Relaxed surfaces of Tl2Mg2S3O12 (P213)

Miller indices refer to the conventional cell with roughly a = 10.1 Å. A slab's termination, or an adsorbate's site, needn't be the most stable one. Unless it was free, the lattice is the bulk crystal's, which may come from another functional.

A (100) slab (16 Mg, 96 O, 24 S and 16 Tl atoms), relaxed in r2SCAN with the first 96 atoms held:
152
Lattice="10.0184 0 0 0 10.0184 0 0 0 35.4108" pbc="T T F"
S 9.821 7.139 11.442
O 2.501 3.987 11.793
Mg 6.655 8.373 11.837
O 9.922 5.728 11.879
Tl 3.212 6.806 11.989
O 7.293 4.6 12.209
S 3.759 0.198 12.321
O 0.409 8.001 12.475
O 5.016 9.46 12.52
O 3.987 1.601 12.693
O 6.031 6.61 12.699
O 9.609 2.992 12.917
O 5.003 4.451 12.872
S 6.26 5.207 13.071
O 2.725 9.609 13.183
Tl 6.806 1.797 13.404
O 0.096 0.719 13.513
Mg 3.363 3.363 13.555
O 7.517 8.996 13.6
S 0.198 2.13 13.95
O 1.601 2.501 14.179
Mg 1.015 9.004 14.186
O 6.697 5.106 14.482
O 2.681 5.003 14.643
Tl 9.543 5.484 14.726
O 2.018 7.293 14.792
S 7.889 8.768 15.003
O 9.299 8.331 15.104
O 9.46 2.329 15.207
O 4.451 2.681 15.194
O 4.29 6.697 15.297
S 2.879 6.26 15.398
O 7.027 7.735 15.61
Tl 4.534 9.543 15.676
O 7.69 0.006 15.759
O 1.688 9.922 15.92
O 6.61 2.508 16.223
Mg 6.024 6.024 16.216
S 5.207 2.879 16.451
Mg 8.373 1.646 16.847
O 2.508 6.031 16.802
O 5.106 4.29 16.889
Tl 1.797 3.212 16.998
O 7.735 5.418 17.218
S 1.25 9.821 17.331
O 10.012 0.558 17.529
O 4.6 2.018 17.485
O 8.996 3.408 17.709
O 1.022 8.417 17.702
O 0.006 5.567 17.881
O 5.418 7.027 17.926
S 8.768 4.812 18.08
O 2.284 0.409 18.192
Tl 8.221 8.221 18.413
O 4.913 9.299 18.522
O 7.511 1.022 18.609
Mg 1.646 6.655 18.564
S 4.812 7.889 18.96
Mg 3.994 1.015 19.195
O 3.408 7.517 19.188
O 8.331 4.913 19.491
Tl 5.484 4.534 19.735
O 2.329 5.016 19.652
O 2.992 2.725 19.801
S 7.139 1.25 20.012
O 5.728 1.688 20.114
O 0.558 7.338 20.204
O 5.567 7.69 20.216
O 0.719 3.321 20.306
S 2.13 3.759 20.408
O 8.001 2.284 20.619
Tl 0.475 0.475 20.685
O 7.338 10.012 20.768
O 3.321 0.096 20.929
Mg 9.004 3.994 21.225
O 8.417 7.511 21.232
S 9.821 7.139 21.46
O 2.501 3.987 21.811
O 9.922 5.728 21.898
Mg 6.655 8.373 21.856
Tl 3.212 6.806 22.007
O 7.293 4.6 22.228
S 3.759 0.198 22.34
O 0.409 8.001 22.494
O 5.016 9.46 22.539
O 3.987 1.601 22.711
O 6.031 6.61 22.718
O 9.609 2.992 22.935
O 5.003 4.451 22.891
S 6.26 5.207 23.089
O 2.725 9.609 23.202
Tl 6.806 1.797 23.422
O 0.096 0.719 23.531
Mg 3.363 3.363 23.573
O 7.517 8.996 23.618
S 0.198 2.13 23.969
Tl 7.778 8.164 7.07
O 7.756 5.605 7.325
O 9.357 3.751 7.395
O 0.067 6.052 7.71
O 5.357 7.399 7.728
S 8.993 5.028 7.93
O 4.552 9.556 8.443
O 7.948 0.621 8.754
Mg 1.592 6.483 8.809
O 3.198 7.6 8.797
S 4.598 8.106 8.765
Tl 6 4.955 9.213
O 8.706 4.969 9.414
Mg 4.246 1.131 9.527
O 6.027 1.855 9.636
O 2.406 4.933 9.607
O 3.108 2.679 9.806
S 7.337 1.193 9.938
O 5.231 7.876 10.091
O 0.599 7.365 10.212
O 0.813 3.217 10.274
S 2.199 3.69 10.385
Tl 0.375 0.447 10.606
O 8.198 2.23 10.557
O 3.318 0.097 10.913
O 7.118 0.148 10.969
Mg 9.07 3.976 11.149
O 8.429 7.527 11.184
O 1.59 2.518 24.227
Mg 0.948 8.985 24.262
O 2.9 5.157 24.442
O 6.7 5.106 24.498
Tl 9.644 5.456 24.805
O 1.82 7.239 24.854
S 7.819 8.7 25.025
O 9.206 8.226 25.137
O 9.419 2.356 25.198
O 4.787 2.867 25.32
S 2.681 6.202 25.472
O 6.91 7.689 25.605
O 3.992 6.864 25.775
O 7.612 9.942 25.804
Mg 5.773 6.14 25.884
O 1.312 9.978 25.997
Tl 4.018 9.965 26.198
Mg 8.426 1.474 26.602
O 6.82 2.59 26.614
S 5.42 3.097 26.646
O 2.07 5.63 26.657
O 5.466 4.547 26.968
S 1.025 0.019 27.481
O 9.951 1.043 27.7
O 4.662 2.389 27.682
O 0.662 8.761 28.016
O 2.263 0.596 28.086
Tl 2.241 3.155 28.34

A (100) slab (16 Mg, 96 O, 24 S and 16 Tl atoms), relaxed in r2SCAN with the first 96 atoms held:
152
Lattice="10.0184 0 0 0 10.0184 0 0 0 35.5534" pbc="T T F"
S 0.198 2.13 11.517
O 1.601 2.501 11.745
Mg 1.015 9.004 11.753
O 6.697 5.106 12.048
O 2.681 5.003 12.209
Tl 9.543 5.484 12.292
O 2.018 7.293 12.358
S 7.889 8.768 12.57
O 9.299 8.331 12.671
O 9.46 2.329 12.774
O 4.451 2.681 12.761
O 4.29 6.697 12.864
S 2.879 6.26 12.965
O 7.027 7.735 13.177
Tl 4.534 9.543 13.242
O 7.69 0.006 13.326
O 1.688 9.922 13.487
O 6.61 2.508 13.79
Mg 6.024 6.024 13.782
S 5.207 2.879 14.018
Mg 8.373 1.646 14.413
O 2.508 6.031 14.369
O 5.106 4.29 14.455
Tl 1.797 3.212 14.565
O 7.735 5.418 14.785
S 1.25 9.821 14.897
O 10.012 0.558 15.096
O 4.6 2.018 15.051
O 8.996 3.408 15.275
O 1.022 8.417 15.269
O 0.006 5.567 15.448
O 5.418 7.027 15.493
S 8.768 4.812 15.647
O 2.284 0.409 15.759
Tl 8.221 8.221 15.98
Mg 1.646 6.655 16.131
O 4.913 9.299 16.089
O 7.511 1.022 16.175
S 4.812 7.889 16.526
Mg 3.994 1.015 16.762
O 3.408 7.517 16.754
O 8.331 4.913 17.058
O 2.329 5.016 17.218
Tl 5.484 4.534 17.302
O 2.992 2.725 17.367
S 7.139 1.25 17.579
O 5.728 1.688 17.68
O 0.558 7.338 17.77
O 5.567 7.69 17.783
O 0.719 3.321 17.873
S 2.13 3.759 17.974
O 8.001 2.284 18.186
Tl 0.475 0.475 18.252
O 7.338 10.012 18.335
O 3.321 0.096 18.496
Mg 9.004 3.994 18.792
O 8.417 7.511 18.799
S 9.821 7.139 19.027
O 2.501 3.987 19.378
Mg 6.655 8.373 19.422
O 9.922 5.728 19.465
Tl 3.212 6.806 19.574
O 7.293 4.6 19.794
S 3.759 0.198 19.907
O 0.409 8.001 20.06
O 5.016 9.46 20.105
O 3.987 1.601 20.278
O 6.031 6.61 20.284
O 9.609 2.992 20.502
O 5.003 4.451 20.457
S 6.26 5.207 20.656
O 2.725 9.609 20.768
Tl 6.806 1.797 20.989
O 0.096 0.719 21.098
Mg 3.363 3.363 21.14
O 7.517 8.996 21.185
S 0.198 2.13 21.535
O 1.601 2.501 21.764
Mg 1.015 9.004 21.771
O 6.697 5.106 22.067
O 2.681 5.003 22.228
Tl 9.543 5.484 22.311
O 2.018 7.293 22.377
S 7.889 8.768 22.588
O 9.299 8.331 22.69
O 9.46 2.329 22.792
O 4.451 2.681 22.779
O 4.29 6.697 22.882
S 2.879 6.26 22.983
O 7.027 7.735 23.195
O 7.69 0.006 23.344
Tl 4.534 9.543 23.261
O 1.688 9.922 23.505
O 6.61 2.508 23.808
Mg 6.024 6.024 23.801
S 5.207 2.879 24.036
O 2.425 4.924 7.136
O 2.382 2.532 7.575
O 0.359 7.387 7.748
Tl 0.728 0.65 7.786
O 0.366 3.824 7.812
S 1.874 3.846 7.948
O 8.263 8.139 8.648
O 3.053 9.915 8.553
Tl 2.902 6.802 8.775
S 9.597 7.55 8.959
Mg 9.157 4.356 9.181
O 2.173 4.138 9.403
O 9.357 6.221 9.626
Mg 6.584 8.245 9.675
S 3.71 0.122 9.834
O 7.266 4.385 9.812
O 5.066 9.476 9.795
O 0.312 8.374 9.935
O 3.952 1.553 10.13
O 6.05 6.453 10.119
O 9.593 2.994 10.489
O 4.988 4.342 10.484
S 6.238 5.081 10.63
O 2.932 9.529 10.936
Tl 6.649 1.79 11.017
Mg 3.265 3.385 11.003
O 0.106 0.737 11.064
O 7.502 9.013 11.177
O 2.492 6.015 24.376
Tl 1.64 3.219 24.536
O 5.116 4.272 24.489
Mg 8.275 1.624 24.55
O 7.941 5.499 24.617
S 1.229 9.946 24.923
O 9.997 0.667 25.069
O 4.583 2.016 25.065
O 8.961 3.456 25.424
O 1.04 8.575 25.435
O 5.321 6.654 25.618
O 2.257 0.624 25.742
S 8.72 4.887 25.72
O 0.057 5.552 25.759
Mg 1.575 6.783 25.878
O 4.347 8.807 25.927
O 7.182 0.871 26.15
Mg 4.148 0.654 26.372
S 4.588 7.478 26.594
Tl 7.911 8.226 26.779
O 3.254 6.889 26.905
O 8.062 5.112 27.001
S 6.883 1.163 27.605
O 5.375 1.185 27.742
Tl 5.737 4.359 27.768
O 5.368 7.64 27.805
O 7.392 2.478 27.979
O 7.435 0.085 28.418

A (111) slab (16 Mg, 96 O, 24 S and 16 Tl atoms), relaxed in r2SCAN with the first 66 atoms held:
152
Lattice="14.1682 0 0 7.0841 12.27 0 0 0 27.4181" pbc="T T F"
Tl 13.496 3.702 11.488
Tl 18.382 9.837 11.488
Tl 10.626 11.001 11.488
O 10.217 1.074 11.696
O 2.905 2.885 11.696
O 8.13 8.311 11.696
O 12.53 0.368 11.845
O 1.137 1.235 11.845
Mg 14.168 8.18 11.804
O 7.585 10.668 11.845
O 5.759 1.343 12.152
O 10.126 4.316 12.152
O 5.368 6.611 12.152
S 11.371 0.897 12.589
S 2.176 1.974 12.589
Tl 7.084 4.09 12.585
S 7.706 9.399 12.589
Tl 16.71 5.557 12.8
Tl 10.626 7.29 12.8
Tl 15.169 11.692 12.8
O 13.778 6.509 12.984
O 15.81 8.677 12.984
O 12.916 9.353 12.984
O 3.102 1 13.209
O 11.751 2.186 13.209
O 6.399 9.084 13.209
O 15.669 2.773 13.636
O 8.735 9.584 13.636
O 18.1 12.183 13.636
O 12.264 4.972 14.01
O 17.898 8.135 14.01
O 12.342 11.433 14.01
Mg 4.977 1.216 14.069
Mg 10.626 3.702 14.069
Mg 5.649 7.351 14.069
O 8.924 2.519 14.151
O 4.804 3.282 14.151
O 7.524 6.469 14.151
S 13.424 5.85 14.261
S 16.559 8.7 14.261
S 12.522 9.99 14.261
Tl 0 0 14.434
O 14.578 5.067 14.725
O 11.267 9.382 14.725
O 16.66 10.091 14.725
O 6.896 1.422 14.827
O 9.489 5.261 14.827
O 4.868 5.587 14.827
S 8.236 1.847 15.276
S 4.566 4.214 15.276
S 8.451 6.209 15.276
O 13.043 6.864 15.27
O 15.87 7.863 15.27
O 13.592 9.812 15.27
Mg 15.383 3.389 15.605
Mg 9.412 9.524 15.605
Mg 17.71 11.628 15.605
O 8.984 0.636 15.68
O 3.143 4.172 15.68
O 9.125 7.463 15.68
O 13.527 2.512 15.765
O 19.397 10.459 15.765
O 9.58 11.569 15.765
O 4.227 0.984 15.989
O 11.203 3.169 15.989
O 5.822 8.117 15.989
O 1.84 0.463 7.168
O 12.847 1.362 7.168
O 6.565 10.445 7.168
O 3.95 0.018 8.281
O 12.178 3.412 8.281
O 5.125 8.841 8.281
S 2.568 0.601 8.378
S 12.364 1.923 8.378
O 16.189 6.687 8.375
O 11.865 7.176 8.375
S 6.321 9.746 8.378
O 14.451 10.677 8.375
Mg 12.334 5.263 8.606
Mg 17.611 8.05 8.606
Mg 12.559 11.227 8.606
O 11.052 1.343 8.79
O 2.721 2.027 8.79
O 7.479 8.9 8.79
O 14.199 5.498 9.009
O 11.83 9.494 9.009
O 16.475 9.548 9.009
O 13.322 1.715 9.544
S 15.506 5.98 9.474
S 11.594 8.122 9.474
S 15.405 10.439 9.474
O 20.19 10.68 9.544
O 8.992 12.145 9.544
Mg 9.478 1.416 9.893
Mg 3.572 3.353 9.893
O 16.297 4.816 9.915
Mg 8.202 7.5 9.893
O 10.191 8.018 9.915
O 16.017 11.705 9.915
O 5.3 2.268 9.962
O 9.554 3.456 9.962
O 6.398 6.546 9.962
Mg 0 0 10.248
O 11.237 5.185 10.257
O 18.228 7.139 10.257
O 13.04 12.216 10.257
O 7.547 1.738 10.617
O 4.816 4.865 10.617
O 8.89 5.667 10.617
O 15.316 6.875 10.645
O 12.464 7.839 10.645
O 14.725 9.827 10.645
S 6.128 1.342 10.717
S 9.943 4.636 10.717
S 5.182 6.293 10.717
Mg 14.168 8.18 16.339
O 11.87 0.863 16.405
O 1.896 1.559 16.405
O 7.486 9.848 16.405
S 2.943 0.478 16.527
S 12.283 2.309 16.527
O 8.183 2.687 16.518
O 5.319 3.84 16.518
O 7.75 5.743 16.518
S 6.027 9.482 16.527
Mg 7.084 4.09 16.943
Tl 11.561 5.628 17.417
Tl 17.682 7.198 17.417
Tl 13.261 11.714 17.417
O 15.141 4.23 17.503
O 10.261 9.313 17.503
O 17.103 10.998 17.503
O 14.992 6.678 17.565
O 12.456 8.218 17.565
O 15.057 9.644 17.565
Tl 0 0 18.033
O 3.087 0.188 17.957
O 12.462 2.579 17.957
O 5.703 9.503 17.957
S 14.952 5.425 18.385
S 11.39 8.879 18.385
S 16.162 10.236 18.385
Tl 9.899 1.141 18.51
Tl 3.122 3.126 18.51
Tl 8.23 8.003 18.51
O 13.659 5.373 19.073
O 16.854 9.142 19.073
O 11.992 10.025 19.073
O 16.081 5.46 19.333
O 10.856 7.884 19.333
O 15.568 11.197 19.333
Tl 14.168 8.18 19.981

A (110) slab (16 Mg, 96 O, 24 S and 16 Tl atoms), relaxed in r2SCAN with the first 88 atoms held:
152
Lattice="10.0184 0 0 0 14.1682 0 0 0 30.8718" pbc="T T F"
Mg 8.373 3.542 11.432
O 2.284 1.716 11.509
S 9.821 11.248 11.495
O 6.61 4.592 11.6
Tl 3.212 10.626 11.646
O 8.417 11.672 11.596
S 5.207 4.694 12.024
O 6.031 9.985 12.01
O 4.6 3.354 12.146
O 7.511 1.855 12.237
O 2.681 7.474 12.247
O 6.697 7.661 12.206
Mg 3.994 1.435 12.646
Tl 1.797 4.543 12.646
Tl 9.543 7.756 12.646
Mg 6.655 11.841 12.646
O 0.409 11.127 12.834
O 7.338 13.769 13.036
O 3.321 13.728 13.223
Tl 0.475 0 13.318
O 8.996 4.179 13.287
O 5.106 5.382 13.331
S 7.139 1.024 13.391
S 2.879 7.829 13.67
O 5.728 1.262 13.772
O 4.29 8.209 13.908
O 5.016 12.127 13.898
O 2.018 8.988 13.972
Mg 6.024 7.084 14.082
O 2.992 2.217 14.284
O 7.517 11.036 14.333
S 3.759 12.802 14.292
O 7.735 5.947 14.362
S 8.768 4.908 14.543
O 2.508 6.675 14.501
O 2.725 11.763 14.472
O 8.001 1.325 14.551
Mg 1.015 10.626 14.753
O 0.006 5.583 14.937
O 7.027 8.722 14.863
O 9.299 9.501 14.927
O 0.719 2.28 15.063
S 7.889 9.882 15.164
S 2.13 2.518 15.444
Tl 5.484 3.542 15.517
O 0.096 12.328 15.503
O 3.987 13.532 15.547
O 8.331 3.982 15.612
O 2.329 3.941 15.798
O 5.418 6.584 16
Mg 9.004 2.107 16.188
Mg 1.646 5.869 16.188
Tl 4.534 9.954 16.188
Tl 6.806 13.168 16.188
O 2.501 1.687 16.598
O 1.688 10.05 16.629
O 7.69 10.236 16.588
O 9.609 0.188 16.689
O 1.022 7.725 16.825
S 0.198 13.016 16.81
O 3.408 6.038 17.239
Tl 8.221 7.084 17.189
O 1.601 13.118 17.234
O 7.293 1.826 17.326
S 4.812 6.462 17.34
Mg 3.363 0 17.403
S 1.25 8.98 17.555
O 5.003 1.252 17.689
O 0.558 5.193 17.83
O 9.46 12.268 17.839
O 9.922 2.857 17.89
O 4.913 7.769 18.028
O 5.567 5.433 18.088
O 4.451 12.526 18.079
O 10.012 9.374 18.23
S 6.26 1.646 18.364
Mg 8.373 10.626 18.516
S 9.821 4.164 18.579
O 2.284 8.8 18.593
Tl 3.212 3.542 18.73
O 8.417 4.588 18.68
O 6.61 11.677 18.684
O 6.031 2.901 19.094
S 5.207 11.778 19.109
O 4.6 10.438 19.23
O 2.681 0.39 19.331
O 6.697 0.577 19.29
O 7.511 8.939 19.321
O 2.703 9.337 7.208
O 0.475 9.368 8.169
O 0.059 5.508 8.389
S 1.941 9.611 8.381
O 2.077 11.048 8.818
O 5.583 13.841 8.996
Mg 9.125 8.828 9.411
Mg 1.886 12.878 9.441
O 1.588 2.935 9.532
O 2.393 8.782 9.561
O 1.198 0.537 9.663
S 0.261 5.818 9.763
Tl 8.129 14.116 9.83
O 9.624 7.137 10.127
O 1.69 5.927 10.175
O 7.301 8.919 10.233
O 3.619 13.047 10.195
S 5.005 13.58 10.302
S 1.277 1.845 10.401
Mg 3.317 7.137 10.37
O 4.988 8.341 10.614
O 9.645 4.847 10.71
O 9.935 9.941 10.843
O 0.529 12.305 10.768
O 4.439 5.484 11.046
O 5.792 12.529 11
O 5.001 0.634 11.123
O 9.938 2.009 11.075
S 6.252 8.726 11.257
Tl 9.508 0.618 19.539
Mg 4.048 8.528 19.568
Mg 6.637 4.757 19.653
Tl 1.705 11.76 19.791
O 0.395 4.072 19.931
O 7.231 6.695 20.199
Tl 0.384 7.204 20.167
O 8.85 11.211 20.432
O 5.103 12.453 20.424
S 7.064 8.152 20.482
O 3.196 6.849 20.626
S 2.978 0.633 20.774
O 5.634 8.411 20.807
O 4.688 4.929 20.929
O 4.425 1.011 20.982
Mg 6.165 14.094 21.011
O 2.218 1.867 21.191
O 7.492 4.065 21.397
Mg 1.065 3.365 21.561
S 3.607 5.756 21.554
S 8.816 12.069 21.645
O 9.939 13.002 21.608
O 2.626 13.677 21.597
O 7.853 8.467 21.69
O 7.514 12.835 21.665
O 2.417 4.86 21.774
O 7.196 1.703 21.911
O 9.345 2.792 22.306
S 7.863 2.958 22.334
O 4.072 6.269 22.837
Tl 6.433 10.479 22.848
O 8.818 11.222 22.847
Tl 4.682 2.852 22.87
Tl 6.776 6.149 23.105
O 7.412 3.344 23.673
